Relaxed crystal structures

TlLaMgTeO6 (P4/nmm), relaxed in r2SCAN+rVV10:
{"group": "P4/nmm", "origin": 2, "cell": {"a": 5.632, "c": 8.016}, "sites": [["Tl", "2a", 0.75, 0.25, 0], ["La", "2b", 0.75, 0.25, 0.5], ["Mg", "2c", 0.25, 0.25, 0.2368], ["Te", "2c", 0.25, 0.25, 0.7434], ["O", "2c", 0.25, 0.25, 0.5007], ["O", "2c", 0.25, 0.25, 0.9784], ["O", "8j", 0.0091, 0.0091, 0.7187]]}

Ag2SiTeO6 (R3), relaxed in r2SCAN+rVV10:
{"group": "R3", "cell": {"a": 4.962, "c": 17.046}, "sites": [["Te", "3a", 0, 0, 0.161], ["Si", "3a", 0, 0, 0.8323], ["Ag", "3a", 0, 0, 0.3526], ["Ag", "3a", 0, 0, 0.6413], ["O", "9b", 0.3485, 0.059, 0.2241], ["O", "9b", 0.3559, 0.2952, 0.102]]}
